Relaxed surfaces of SrCaS2 (R-3m)

Miller indices refer to the conventional cell with roughly a = 4.1 Å, c = 20.3 Å. A slab's termination, or an adsorbate's site, needn't be the most stable one. Unless it was free, the lattice is the bulk crystal's, which may come from another functional.

A (10-14) slab (5 Ca, 10 S and 5 Sr atoms), relaxed in r2SCAN+rVV10:
20
Lattice="4.1326 0 0 0 8.2721 0 0 0 27.199" pbc="T T F"
Sr 2.066 2.067 7.75
S 0 4.231 7.697
S 0 8.201 7.782
Ca 2.066 6.226 7.874
Ca 0 0.014 10.658
S 2.066 1.998 10.706
Sr 0 4.133 10.669
S 2.066 6.286 10.652
S 0 0.083 13.544
Ca 2.066 2.071 13.599
Sr 2.066 6.208 13.599
S 0 4.06 13.655
Sr 0 0.01 16.53
S 2.066 2.144 16.493
Ca 0 4.129 16.541
S 2.066 6.129 16.547
Ca 2.066 6.189 19.325
Sr 2.066 2.076 19.449
S 0 4.214 19.417
S 0 8.184 19.502
